Relaxed crystal structures

Zr3TaS8 (R-3m), relaxed in r2SCAN+rVV10:
{"group": "R-3m", "cell": {"a": 7.186, "c": 17.905}, "sites": [["Zr", "9d", 0.5, 0, 0.5], ["Ta", "3b", 0, 0, 0.5], ["S", "6c", 0, 0, 0.2494], ["S", "18h", 0.1604, 0.8396, 0.5816]]}

ScZrS2 (R-3m), relaxed in r2SCAN+rVV10:
{"group": "R-3m", "cell": {"a": 3.662, "c": 18.158}, "sites": [["Sc", "3a", 0, 0, 0], ["Zr", "3b", 0, 0, 0.5], ["S", "6c", 0, 0, 0.2523]]}

ZrS (Fm-3m), relaxed in r2SCAN+rVV10:
{"group": "Fm-3m", "cell": {"a": 5.21}, "sites": [["Zr", "4a", 0, 0, 0], ["S", "4b", 0.5, 0.5, 0.5]]}

ScZrS2 (P63/mmc), relaxed in r2SCAN+rVV10:
{"group": "P6_3/mmc", "cell": {"a": 3.481, "c": 13.521}, "sites": [["Sc", "2a", 0, 0, 0], ["Zr", "2b", 0, 0, 0.25], ["S", "4f", "1/3", "2/3", 0.1228]]}

Sc2Zr3S5 (P-6m2), relaxed in r2SCAN+rVV10:
{"group": "P-6m2", "cell": {"a": 3.483, "c": 16.881}, "sites": [["Zr", "1a", 0, 0, 0], ["Zr", "2g", 0, 0, 0.2035], ["Sc", "2g", 0, 0, 0.4034], ["S", "2h", "1/3", "2/3", 0.1017], ["S", "2h", "1/3", "2/3", 0.3049], ["S", "1f", "2/3", "1/3", 0.5]]}

Sc5Zr2S8 (I4/mmm), relaxed in r2SCAN+rVV10:
{"group": "I4/mmm", "cell": {"a": 7.312, "c": 10.379}, "sites": [["Sc", "2b", 0, 0, 0.5], ["Sc", "8f", 0.25, 0.25, 0.25], ["Zr", "4c", 0, 0.5, 0], ["S", "4e", 0, 0, 0.2498], ["S", "8h", 0.2472, 0.2472, 0], ["S", "4d", 0, 0.5, 0.25]]}

Sc3Zr4S7 (P-6), relaxed in r2SCAN+rVV10:
{"group": "P-6", "cell": {"a": 9.176, "c": 3.42}, "sites": [["Zr", "1a", 0, 0, 0], ["Sc", "3j", 0.1401, 0.425, 0], ["Zr", "3j", 0.8586, 0.5714, 0], ["S", "1f", "2/3", "1/3", 0.5], ["S", "3k", 0.8083, 0.7607, 0.5], ["S", "3k", 0.5219, 0.9028, 0.5]]}

Sc4Zr5S9 (P-6m2), relaxed in r2SCAN+rVV10:
{"group": "P-6m2", "cell": {"a": 3.493, "c": 30.21}, "sites": [["Zr", "1a", 0, 0, 0], ["Zr", "2g", 0, 0, 0.1134], ["Zr", "2g", 0, 0, 0.2269], ["Sc", "2g", 0, 0, 0.3384], ["Sc", "2g", 0, 0, 0.4462], ["S", "2h", "1/3", "2/3", 0.0567], ["S", "2h", "1/3", "2/3", 0.1701], ["S", "2h", "1/3", "2/3", 0.2834], ["S", "2i", "2/3", "1/3", 0.3923], ["S", "1d", "1/3", "2/3", 0.5]]}

Sc4Zr5S9 (P-6m2), relaxed in r2SCAN+rVV10:
{"group": "P-6m2", "cell": {"a": 3.513, "c": 29.704}, "sites": [["Zr", "1a", 0, 0, 0], ["Zr", "2g", 0, 0, 0.1149], ["Zr", "2g", 0, 0, 0.2299], ["Sc", "2g", 0, 0, 0.3437], ["Sc", "2h", "1/3", "2/3", 0.4434], ["S", "2h", "1/3", "2/3", 0.0574], ["S", "2h", "1/3", "2/3", 0.1723], ["S", "2h", "1/3", "2/3", 0.2865], ["S", "2i", "2/3", "1/3", 0.3934], ["S", "1b", 0, 0, 0.5]]}

ScS (P63/mmc), relaxed in r2SCAN+rVV10:
{"group": "P6_3/mmc", "cell": {"a": 3.607, "c": 6.343}, "sites": [["Sc", "2a", 0, 0, 0], ["S", "2c", "1/3", "2/3", 0.25]]}
